Relaxed structures from a DFT study of these cases:
- tetrakis(dimethylamido)hafnium adsorbed on a full inhibitor layer of 1,2,4-triazole (bound by triazole → C2H2N3* + ½ H2; 5.4 per nm²) on bare Cu(111)
- the reaction Hf(NMe2)4 → C8H23HfN4* + H* (by C-H scission; Hf(NMe2)4 = tetrakis(dimethylamido)hafnium) at a full inhibitor layer of 1,2,4-triazole (bound by triazole → C2H2N3* + ½ H2; 5.4 per nm²) on bare Cu(111)
- tetrakis(dimethylamido)hafnium adsorbed on a full inhibitor layer of 1,2,4-triazole (bound by triazole → C2H2N3* + ½ H2; 5.4 per nm²), less one molecule per cell, on bare Cu(111)
- the reaction Hf(NMe2)4 → C8H23HfN4* + H* (by C-H scission; Hf(NMe2)4 = tetrakis(dimethylamido)hafnium) at a full inhibitor layer of 1,2,4-triazole (bound by triazole → C2H2N3* + ½ H2; 5.4 per nm²), less one molecule per cell, on bare Cu(111)

They can include metastable forms and reference structures, such as a clean host or a free molecule. Learned potentials proposed many of the starting structures, and made any amorphous part.

A slab (C24Cu108H40HfN28), relaxed in r2SCAN+rVV10 with the first 54 atoms held:
201
Lattice="13.0813 0 0 -6.5407 11.3288 0 0 0 30" pbc="T T F"
Cu 2.907 0 6
Cu 7.267 0 6
Cu 11.628 0 6
Cu 0.727 1.259 6
Cu 5.087 1.259 6
Cu 9.448 1.259 6
Cu -1.454 2.518 6
Cu 2.907 2.518 6
Cu 7.267 2.518 6
Cu 0.727 3.776 6
Cu 5.087 3.776 6
Cu 9.448 3.776 6
Cu -1.454 5.035 6
Cu 2.907 5.035 6
Cu 7.267 5.035 6
Cu -3.634 6.294 6
Cu 0.727 6.294 6
Cu 5.087 6.294 6
Cu -1.454 7.553 6
Cu 2.907 7.553 6
Cu 7.267 7.553 6
Cu -3.634 8.811 6
Cu 0.727 8.811 6
Cu 5.087 8.811 6
Cu -5.814 10.07 6
Cu -1.453 10.07 6
Cu 2.907 10.07 6
Cu 1.454 0 8.056
Cu 5.814 0 8.056
Cu 10.174 0 8.056
Cu -0.727 1.259 8.056
Cu 3.634 1.259 8.056
Cu 7.994 1.259 8.056
Cu 1.454 2.518 8.056
Cu 5.814 2.518 8.056
Cu 10.174 2.518 8.056
Cu -0.727 3.776 8.056
Cu 3.634 3.776 8.056
Cu 7.994 3.776 8.056
Cu -2.907 5.035 8.056
Cu 1.454 5.035 8.056
Cu 5.814 5.035 8.056
Cu -0.727 6.294 8.056
Cu 3.634 6.294 8.056
Cu 7.994 6.294 8.056
Cu -2.907 7.553 8.056
Cu 1.454 7.553 8.056
Cu 5.814 7.553 8.056
Cu -5.087 8.811 8.056
Cu -0.727 8.811 8.056
Cu 3.634 8.811 8.056
Cu -2.907 10.07 8.056
Cu 1.454 10.07 8.056
Cu 5.814 10.07 8.056
Cu 4.366 5.01 10.044
Cu -0.01 7.524 10.043
Cu 6.546 1.255 10.068
Cu 10.874 1.277 10.106
Cu 4.33 2.513 10.102
Cu 2.156 3.73 10.12
Cu 6.538 3.729 10.108
Cu -0.025 4.995 10.106
Cu 8.746 5.013 10.102
Cu -2.181 6.275 10.13
Cu 2.188 6.289 10.067
Cu 6.569 6.286 10.077
Cu 4.364 7.553 10.07
Cu -2.226 8.81 10.131
Cu 2.166 8.8 10.133
Cu 6.54 8.784 10.103
Cu -4.404 10.046 10.121
Cu 4.325 10.05 10.098
Cu -0.035 10.051 10.099
Cu -2.188 11.282 10.076
Cu 2.194 11.307 10.122
Cu 6.539 11.326 10.091
Cu 2.165 1.259 10.152
Cu -0.017 2.507 10.163
Cu 8.714 2.512 10.178
Cu 10.886 3.765 10.194
Cu 8.714 7.542 10.163
Cu 5.072 1.214 12.008
Cu 2.936 5.015 12.021
Cu 7.269 4.997 12.044
Cu 0.768 6.299 12.028
Cu 5.103 6.261 12.018
Cu 0.692 11.301 12.046
Cu 5.024 11.313 12.024
Cu 5.112 3.823 12.108
Cu 2.958 7.456 12.12
Cu -1.429 7.551 12.097
Cu 0.708 8.775 12.115
Cu 5.037 8.827 12.089
Cu -3.624 11.3 12.069
Cu 0.763 1.194 12.195
Cu 9.457 1.196 12.196
Cu 7.179 2.477 12.21
Cu 11.588 2.506 12.202
Cu 0.81 3.774 12.193
Cu -1.45 5.056 12.214
Cu -3.616 6.34 12.156
Cu 7.22 7.441 12.213
Cu -3.72 8.803 12.218
Cu 7.19 10.061 12.153
Cu 2.932 2.449 12.284
Cu 9.398 3.743 12.264
Cu 2.826 10.038 12.276
Cu -1.411 10.067 12.305
H -0.62 8.616 13.098
N 6.222 9.322 13.839
N 4.645 3.713 13.982
N 0.549 4.507 14.047
N 9.277 5.841 14.029
N 3.209 7.919 14.035
N -2.409 10.393 14.029
N 8.808 1.254 14.061
N 0.157 1.351 14.061
N 7.54 1.784 14.057
N -1.033 2.038 14.066
N 9.175 4.477 14.143
N -0.709 5.064 14.093
N 6.639 8.022 14.072
N -3.533 9.601 14.078
N 3.624 2.821 14.193
N 2.6 9.142 14.209
C 5.635 9.723 14.981
C 2.953 7.209 15.122
H 5.221 10.713 15.09
C 5.085 4.084 15.179
C 1.12 4.794 15.207
C 9.071 6.331 15.247
C -2.358 11.03 15.198
C 9.004 0.794 15.294
C 0.524 1.256 15.337
C 7.074 1.6 15.292
C -1.279 2.316 15.345
H 5.919 4.758 15.306
C -0.812 5.634 15.28
H 3.353 6.221 15.287
C 6.262 7.756 15.321
H -0.375 8.227 15.258
C -4.076 9.837 15.276
H 4.985 0.371 15.45
C 8.913 4.255 15.434
C 1.994 9.067 15.39
C 3.54 2.71 15.522
H 2.106 4.474 15.491
H -3.988 7.387 15.451
H 9.917 0.312 15.602
H 6.12 1.973 15.622
H -1.715 6.103 15.625
H -4.985 9.373 15.619
H 1.405 0.723 15.653
H 10.94 2.879 15.659
H 6.468 6.816 15.809
H -2.066 8.751 15.828
H 1.423 9.876 15.817
H 8.771 3.272 15.852
N 5.646 8.789 15.926
H 2.827 2.077 16.022
N 0.318 5.521 16.009
N 2.178 7.871 15.996
N -3.374 10.713 16.008
N 7.95 0.986 16.1
C -1.074 8.389 16.073
N -0.341 1.843 16.175
N 4.426 3.477 16.173
N 8.844 5.381 16.161
N -0.746 8.107 17.264
H 4.868 5.595 17.578
H 4.183 7.237 17.7
H -0.464 4.037 17.843
Hf 1.136 6.771 17.912
H -2.532 9.02 17.959
H 0.756 9.985 17.984
C 4.187 6.242 18.149
N 2.851 5.676 18.212
C -1.743 8.35 18.307
H 3.624 3.724 18.449
H -2.166 7.393 18.613
H 2.387 10.303 18.579
C -0.785 4.438 18.803
H -1.882 4.544 18.783
C 1.434 9.806 18.819
H 1.906 3.905 18.858
C 2.881 4.392 18.897
N -0.134 5.7 19.112
N 1.618 8.394 19.068
H 4.619 6.336 19.157
H -1.24 8.78 19.174
H -0.553 3.681 19.566
H 1.021 10.324 19.698
H 3.149 4.522 19.958
H 3.425 8.671 20.142
C 2.439 8.197 20.251
H 2.596 7.135 20.448
C -0.471 6.097 20.468
H -1.56 6.189 20.602
H -0.018 7.056 20.72
H 1.963 8.638 21.139
H -0.126 5.348 21.196

A slab (C24Cu108H40HfN28), relaxed in r2SCAN+rVV10 with the first 54 atoms held:
201
Lattice="13.0813 0 0 -6.5407 11.3288 0 0 0 30" pbc="T T F"
Cu 2.907 0 6
Cu 7.267 0 6
Cu 11.628 0 6
Cu 0.727 1.259 6
Cu 5.087 1.259 6
Cu 9.448 1.259 6
Cu -1.454 2.518 6
Cu 2.907 2.518 6
Cu 7.267 2.518 6
Cu 0.727 3.776 6
Cu 5.087 3.776 6
Cu 9.448 3.776 6
Cu -1.454 5.035 6
Cu 2.907 5.035 6
Cu 7.267 5.035 6
Cu -3.634 6.294 6
Cu 0.727 6.294 6
Cu 5.087 6.294 6
Cu -1.454 7.553 6
Cu 2.907 7.553 6
Cu 7.267 7.553 6
Cu -3.634 8.811 6
Cu 0.727 8.811 6
Cu 5.087 8.811 6
Cu -5.814 10.07 6
Cu -1.453 10.07 6
Cu 2.907 10.07 6
Cu 1.454 0 8.056
Cu 5.814 0 8.056
Cu 10.174 0 8.056
Cu -0.727 1.259 8.056
Cu 3.634 1.259 8.056
Cu 7.994 1.259 8.056
Cu 1.454 2.518 8.056
Cu 5.814 2.518 8.056
Cu 10.174 2.518 8.056
Cu -0.727 3.776 8.056
Cu 3.634 3.776 8.056
Cu 7.994 3.776 8.056
Cu -2.907 5.035 8.056
Cu 1.454 5.035 8.056
Cu 5.814 5.035 8.056
Cu -0.727 6.294 8.056
Cu 3.634 6.294 8.056
Cu 7.994 6.294 8.056
Cu -2.907 7.553 8.056
Cu 1.454 7.553 8.056
Cu 5.814 7.553 8.056
Cu -5.087 8.811 8.056
Cu -0.727 8.811 8.056
Cu 3.634 8.811 8.056
Cu -2.907 10.07 8.056
Cu 1.454 10.07 8.056
Cu 5.814 10.07 8.056
Cu 4.35 5.01 10.043
Cu -0.006 7.53 10.032
Cu 2.144 1.248 10.11
Cu 6.54 1.257 10.07
Cu 10.874 1.279 10.109
Cu 4.323 2.504 10.081
Cu 6.533 3.725 10.11
Cu 2.155 3.751 10.145
Cu -0.014 5.005 10.122
Cu 8.744 5.007 10.105
Cu -2.18 6.27 10.118
Cu 2.198 6.267 10.115
Cu 6.576 6.277 10.067
Cu 4.358 7.55 10.071
Cu -2.214 8.799 10.124
Cu 2.174 8.793 10.108
Cu 6.537 8.773 10.099
Cu -4.41 10.027 10.103
Cu -0.027 10.042 10.097
Cu 4.323 10.049 10.097
Cu -2.195 11.286 10.067
Cu 2.19 11.313 10.112
Cu 6.529 11.317 10.087
Cu -0.018 2.51 10.168
Cu 8.71 2.51 10.181
Cu 10.887 3.764 10.2
Cu 8.716 7.535 10.152
Cu 5.049 1.22 12.026
Cu 5.139 6.269 11.995
Cu -3.66 11.267 12.04
Cu 0.681 11.312 12.037
Cu 5.015 11.313 12.029
Cu 5.088 3.784 12.085
Cu 2.966 5.037 12.139
Cu 7.249 4.977 12.057
Cu -3.609 6.336 12.145
Cu 0.768 6.342 12.074
Cu 3.006 7.48 12.134
Cu -1.407 7.563 12.084
Cu 0.716 8.798 12.107
Cu 5.052 8.837 12.094
Cu 7.196 10.047 12.148
Cu 0.731 1.174 12.182
Cu 9.44 1.205 12.199
Cu 2.881 2.373 12.168
Cu 7.154 2.48 12.242
Cu 11.581 2.497 12.228
Cu 0.782 3.787 12.218
Cu -1.458 5.05 12.207
Cu 7.246 7.439 12.208
Cu -3.688 8.805 12.198
Cu -1.421 10.09 12.194
Cu 2.823 10.055 12.234
Cu 9.392 3.743 12.266
H 0.045 7.594 13.057
N 3.843 4.201 13.81
N 6.252 9.304 13.851
N 3.297 2.953 14.03
N 9.285 5.848 14.018
N 0.183 1.344 14.062
N 8.808 1.251 14.074
N 7.556 1.819 14.095
N -1.024 2 14.1
N 0.468 4.47 14.12
N 9.185 4.485 14.14
N -0.714 5.173 14.065
N 3.112 7.981 14.066
N 6.702 8.016 14.079
N 2.439 9.184 14.117
N -3.306 9.432 14.067
N -2.031 9.947 14.073
C 4.586 4.467 14.899
H 5.158 5.378 14.992
C 5.689 9.7 15.007
H 5.261 10.683 15.123
C 3.735 2.581 15.227
C -0.776 5.884 15.178
C 9.157 6.34 15.245
C 2.805 7.336 15.177
C 1.738 9.152 15.246
C -3.858 9.837 15.213
C -1.913 10.611 15.217
C 9.02 0.799 15.308
C 0.608 1.29 15.323
C 7.113 1.667 15.342
C 1.022 4.779 15.281
C 6.368 7.748 15.34
C -1.224 2.298 15.383
C 9.002 4.265 15.444
H 3.19 6.367 15.44
H -1.569 6.58 15.387
H -3.886 7.398 15.442
H -4.869 9.595 15.498
H -1.011 11.135 15.488
H 9.925 0.292 15.596
H 1.525 0.8 15.608
H 1.946 4.368 15.649
H 1.09 9.953 15.559
H 3.482 1.635 15.68
H 6.177 2.078 15.682
H 10.999 2.851 15.722
N 4.533 3.498 15.806
H 6.617 6.816 15.825
H 8.875 3.284 15.868
N 0.283 5.67 15.981
N 1.945 8.021 15.951
N 5.745 8.771 15.956
N -3.024 10.568 15.967
N 7.992 1.034 16.136
N -0.24 1.867 16.184
N 8.984 5.391 16.173
H -2.201 6.948 17.489
H 0.075 10.327 17.454
H 4.758 5.367 17.563
C -2.014 8.002 17.68
N -0.82 8.434 17.72
H 4.178 7.032 17.82
H 2.299 9.979 17.771
H 3.33 3.527 17.928
H -0.526 4.095 17.93
Hf 1.092 6.84 17.885
H -2.869 8.657 17.859
N 2.687 5.541 17.96
H 1.58 3.741 18.085
C 4.059 5.992 18.134
C -0.64 9.83 18.11
H -1.584 10.377 18.107
C 2.549 4.152 18.375
H -2.006 4.747 18.651
C -0.925 4.593 18.814
C 2.559 9.606 18.761
H 3.657 9.571 18.825
N 1.979 8.307 19.007
N -0.248 5.848 19.081
H -0.195 9.841 19.106
H 4.373 5.923 19.187
H 2.634 4.052 19.468
H 2.218 10.354 19.493
H -0.825 3.896 19.658
H -1.908 6.67 20.107
C -0.828 6.486 20.244
C 2.341 7.828 20.331
H -0.355 7.449 20.45
H 2.007 6.795 20.486
H 3.43 7.846 20.479
H -0.725 5.86 21.143
H 1.89 8.443 21.126

A slab (C16Cu108H16N24), relaxed in r2SCAN+rVV10 with the first 54 atoms held:
164
Lattice="13.0813 0 0 -6.5407 11.3288 0 0 0 25" pbc="T T F"
Cu 2.907 0 6
Cu 7.267 0 6
Cu 11.628 0 6
Cu 0.727 1.259 6
Cu 5.087 1.259 6
Cu 9.448 1.259 6
Cu -1.454 2.518 6
Cu 2.907 2.518 6
Cu 7.267 2.518 6
Cu 0.727 3.776 6
Cu 5.087 3.776 6
Cu 9.448 3.776 6
Cu -1.454 5.035 6
Cu 2.907 5.035 6
Cu 7.267 5.035 6
Cu -3.634 6.294 6
Cu 0.727 6.294 6
Cu 5.087 6.294 6
Cu -1.454 7.553 6
Cu 2.907 7.553 6
Cu 7.267 7.553 6
Cu -3.634 8.811 6
Cu 0.727 8.811 6
Cu 5.087 8.811 6
Cu -5.814 10.07 6
Cu -1.453 10.07 6
Cu 2.907 10.07 6
Cu 1.454 0 8.056
Cu 5.814 0 8.056
Cu 10.174 0 8.056
Cu -0.727 1.259 8.056
Cu 3.634 1.259 8.056
Cu 7.994 1.259 8.056
Cu 1.454 2.518 8.056
Cu 5.814 2.518 8.056
Cu 10.174 2.518 8.056
Cu -0.727 3.776 8.056
Cu 3.634 3.776 8.056
Cu 7.994 3.776 8.056
Cu -2.907 5.035 8.056
Cu 1.454 5.035 8.056
Cu 5.814 5.035 8.056
Cu -0.727 6.294 8.056
Cu 3.634 6.294 8.056
Cu 7.994 6.294 8.056
Cu -2.907 7.553 8.056
Cu 1.454 7.553 8.056
Cu 5.814 7.553 8.056
Cu -5.087 8.811 8.056
Cu -0.727 8.811 8.056
Cu 3.634 8.811 8.056
Cu -2.907 10.07 8.056
Cu 1.454 10.07 8.056
Cu 5.814 10.07 8.056
Cu 8.72 0 10.07
Cu 2.16 1.254 10.116
Cu 6.542 1.254 10.071
Cu 10.878 1.277 10.114
Cu 4.335 2.515 10.091
Cu 6.527 3.738 10.115
Cu 2.174 3.753 10.145
Cu 0.004 5.001 10.106
Cu 4.343 5.023 10.06
Cu 8.744 5.014 10.107
Cu -2.181 6.269 10.086
Cu 6.562 6.278 10.067
Cu 0.008 7.546 10.086
Cu 4.332 7.557 10.113
Cu -2.216 8.822 10.104
Cu 2.155 8.78 10.103
Cu 6.537 8.769 10.104
Cu -4.408 10.026 10.113
Cu -0.019 10.042 10.128
Cu 4.356 10.051 10.071
Cu -2.189 11.3 10.067
Cu 6.541 11.312 10.088
Cu -0.012 2.504 10.157
Cu 8.715 2.513 10.174
Cu 10.898 3.767 10.197
Cu 2.183 6.27 10.156
Cu 8.724 7.533 10.155
Cu 5.071 1.227 12.029
Cu 5.12 6.294 12.023
Cu -1.463 7.604 12.02
Cu 2.902 10.051 12.045
Cu -3.65 11.259 12.046
Cu 5.044 11.313 12.038
Cu 5.086 3.813 12.118
Cu 7.257 4.988 12.061
Cu -3.581 6.321 12.15
Cu 0.711 6.338 12.115
Cu 5.049 8.841 12.136
Cu 0.722 11.327 12.056
Cu 0.751 1.15 12.17
Cu 9.449 1.179 12.201
Cu 2.916 2.358 12.189
Cu 7.161 2.518 12.202
Cu 11.58 2.506 12.229
Cu 0.798 3.699 12.184
Cu 9.406 3.735 12.245
Cu 2.958 5.038 12.179
Cu -1.422 5.07 12.168
Cu 7.272 7.419 12.173
Cu 2.969 7.513 12.224
Cu -3.688 8.798 12.215
Cu 0.701 8.851 12.199
Cu 7.202 10.025 12.167
Cu -1.426 10.107 12.196
N 3.862 4.199 13.837
N -0.248 5.543 13.786
N 6.22 9.179 13.866
N 8.654 1.096 14.017
N 0.167 1.292 14.024
N 7.492 1.84 14.023
N 3.369 2.924 14.04
N 0.604 4.469 14.013
N 9.502 5.807 14.026
N 6.783 7.924 14.031
N -1.044 1.943 14.074
N 9.265 4.453 14.095
N 2.435 7.866 14.081
N 1.299 8.649 14.057
N -3.281 9.393 14.073
N -2.049 10.012 14.064
C 4.382 4.574 15.021
C -0.421 6.124 14.993
H -1.028 7.006 15.12
C 5.722 9.508 15.075
H 4.86 5.531 15.156
C -3.844 9.742 15.234
C -1.975 10.68 15.216
C 8.765 0.598 15.252
C 0.53 1.098 15.292
C 7.011 1.745 15.262
C 3.629 2.641 15.312
C 0.858 4.498 15.315
C 9.461 6.249 15.282
C 6.576 7.606 15.305
C 1.085 9.002 15.326
H 5.227 10.449 15.26
C 11.773 2.096 15.374
C 9.082 4.196 15.394
C 2.804 7.815 15.364
H -3.465 7.284 15.537
H -4.818 9.404 15.544
H -1.113 11.267 15.495
H 1.439 0.588 15.569
H 6.127 2.273 15.588
H 0.254 9.614 15.629
H 3.034 11.281 15.554
H 10.897 2.603 15.736
H 6.926 6.682 15.744
H 3.671 7.278 15.708
H 3.367 1.7 15.773
H 8.857 3.216 15.779
H 1.482 3.773 15.81
N 4.253 3.644 15.959
N 0.24 5.507 15.957
N 5.929 8.567 15.99
N -3.064 10.536 15.977
N 7.771 0.982 16.058
N -0.361 1.578 16.164
N 9.199 5.281 16.164
N 1.996 8.508 16.167

A slab (C22Cu108H38HfN25), relaxed in r2SCAN+rVV10 with the first 54 atoms held:
194
Lattice="13.0813 0 0 -6.5407 11.3288 0 0 0 30" pbc="T T F"
Cu 2.907 0 6
Cu 7.267 0 6
Cu 11.628 0 6
Cu 0.727 1.259 6
Cu 5.087 1.259 6
Cu 9.448 1.259 6
Cu -1.454 2.518 6
Cu 2.907 2.518 6
Cu 7.267 2.518 6
Cu 0.727 3.776 6
Cu 5.087 3.776 6
Cu 9.448 3.776 6
Cu -1.454 5.035 6
Cu 2.907 5.035 6
Cu 7.267 5.035 6
Cu -3.634 6.294 6
Cu 0.727 6.294 6
Cu 5.087 6.294 6
Cu -1.454 7.553 6
Cu 2.907 7.553 6
Cu 7.267 7.553 6
Cu -3.634 8.811 6
Cu 0.727 8.811 6
Cu 5.087 8.811 6
Cu -5.814 10.07 6
Cu -1.453 10.07 6
Cu 2.907 10.07 6
Cu 1.454 0 8.056
Cu 5.814 0 8.056
Cu 10.174 0 8.056
Cu -0.727 1.259 8.056
Cu 3.634 1.259 8.056
Cu 7.994 1.259 8.056
Cu 1.454 2.518 8.056
Cu 5.814 2.518 8.056
Cu 10.174 2.518 8.056
Cu -0.727 3.776 8.056
Cu 3.634 3.776 8.056
Cu 7.994 3.776 8.056
Cu -2.907 5.035 8.056
Cu 1.454 5.035 8.056
Cu 5.814 5.035 8.056
Cu -0.727 6.294 8.056
Cu 3.634 6.294 8.056
Cu 7.994 6.294 8.056
Cu -2.907 7.553 8.056
Cu 1.454 7.553 8.056
Cu 5.814 7.553 8.056
Cu -5.087 8.811 8.056
Cu -0.727 8.811 8.056
Cu 3.634 8.811 8.056
Cu -2.907 10.07 8.056
Cu 1.454 10.07 8.056
Cu 5.814 10.07 8.056
Cu 8.69 0.012 10.125
Cu 6.536 1.225 10.086
Cu 10.874 1.213 10.126
Cu 0.004 2.479 10.069
Cu 4.332 2.501 10.089
Cu 8.729 2.49 10.079
Cu -2.168 3.764 10.074
Cu 2.203 3.755 10.131
Cu 6.534 3.771 10.053
Cu -0.006 5.035 10.119
Cu 4.337 5.03 10.074
Cu 8.726 5.023 10.066
Cu 2.154 6.244 10.123
Cu -2.169 6.284 10.122
Cu 6.543 6.306 10.089
Cu 8.706 7.542 10.079
Cu 4.332 7.553 10.07
Cu -2.154 8.782 10.123
Cu 2.14 8.796 10.07
Cu 6.514 8.8 10.114
Cu -4.387 10.072 10.104
Cu 4.359 10.065 10.116
Cu -2.205 11.288 10.105
Cu 2.177 1.251 10.174
Cu -0.017 7.528 10.201
Cu -0.004 10.062 10.178
Cu 6.528 11.305 10.173
Cu 5.085 1.266 12.041
Cu 11.617 2.489 12.045
Cu 7.239 2.561 12.044
Cu 5.105 6.29 12.045
Cu 2.872 7.522 12.047
Cu -3.645 8.759 12.035
Cu 2.846 10.077 12.047
Cu 0.75 3.728 12.052
Cu 5.138 3.782 12.051
Cu 9.424 3.781 12.057
Cu -1.454 4.907 12.136
Cu 7.265 5.032 12.096
Cu 9.401 6.26 12.091
Cu 4.927 8.762 12.131
Cu 7.222 0.025 12.247
Cu 0.727 1.275 12.188
Cu 9.438 1.311 12.231
Cu 2.97 5.038 12.226
Cu 0.739 6.185 12.239
Cu 7.288 7.518 12.187
Cu 0.731 8.831 12.199
Cu -1.448 10.032 12.176
Cu 7.254 9.988 12.179
Cu -3.694 11.3 12.176
Cu 5.006 11.278 12.234
Cu 2.936 2.478 12.252
Cu -1.531 7.508 12.29
N 6.887 8.791 13.913
N 0.096 1.227 14.046
N -1.593 5.348 14.004
N 1.149 8.245 14.029
N 5.513 8.667 13.983
N -2.018 10.273 14.039
N 12.038 0.46 14.098
N 8.687 1.414 14.101
N 3.584 4.407 14.056
N 1.122 6.872 14.077
N -3.242 10.9 14.055
N 7.565 0.612 14.168
N 3.343 3.053 14.179
N -1.883 6.68 14.163
H 7.238 4.503 14.546
H 8.697 5.438 14.933
H 7.13 6.234 14.873
C 4.439 4.722 15.027
C 8.59 2.272 15.112
C 6.884 1.039 15.224
C 4.059 2.658 15.225
C -1.584 4.809 15.221
C 7.629 5.301 15.192
H 4.819 5.721 15.178
C 1.535 8.643 15.243
C 7.305 8.712 15.189
C 0.245 1.743 15.267
H 9.322 3.04 15.309
C 1.48 6.551 15.32
C 5.218 8.538 15.269
C -1.766 9.941 15.3
C -3.633 10.892 15.326
C 11.597 0.566 15.352
H -1.371 3.764 15.399
H 1.066 2.399 15.517
C -2.044 6.833 15.483
H -4.732 8.725 15.458
H 1.652 9.687 15.493
H 5.964 0.601 15.565
H 4.061 1.65 15.602
H 4.206 8.414 15.63
H -0.858 9.437 15.593
H 10.708 0.062 15.697
H 1.535 5.528 15.66
H -4.573 11.312 15.651
N 7.478 2.074 15.845
N 4.763 3.66 15.787
H -2.323 7.767 15.942
N -0.714 1.352 16.117
N 1.746 7.621 16.083
N 6.308 8.569 16.056
N -2.744 10.304 16.14
N -1.858 5.703 16.176
N 7.419 4.996 16.571
H 9.105 6.048 17.305
H 7.588 6.984 17.294
H 5.258 6.281 17.391
H 9.524 3.662 17.513
C 8.019 5.989 17.453
Hf 6.421 3.411 17.578
H 3.43 0.787 17.845
H -1.021 10.87 17.866
N 5.357 1.646 18.088
H 3.458 2.546 18.133
H 7.051 0.406 18.165
H 3.707 6.045 18.238
C 4.803 5.992 18.338
C 5.985 0.379 18.403
C 3.939 1.598 18.384
H 9.966 2.207 18.441
C 9.424 3.165 18.478
H 7.841 5.717 18.496
N 5.237 4.674 18.743
N 8.034 2.975 18.826
H 5.09 6.755 19.078
H 9.941 3.793 19.218
H 5.894 0.141 19.475
H 3.758 1.41 19.455
C 4.707 4.339 20.043
C 7.912 2.402 20.146
H 3.608 4.402 20.058
H 8.46 1.45 20.223
H 4.988 3.327 20.332
H 6.868 2.209 20.393
H 5.075 5.032 20.814
H 8.33 3.072 20.911
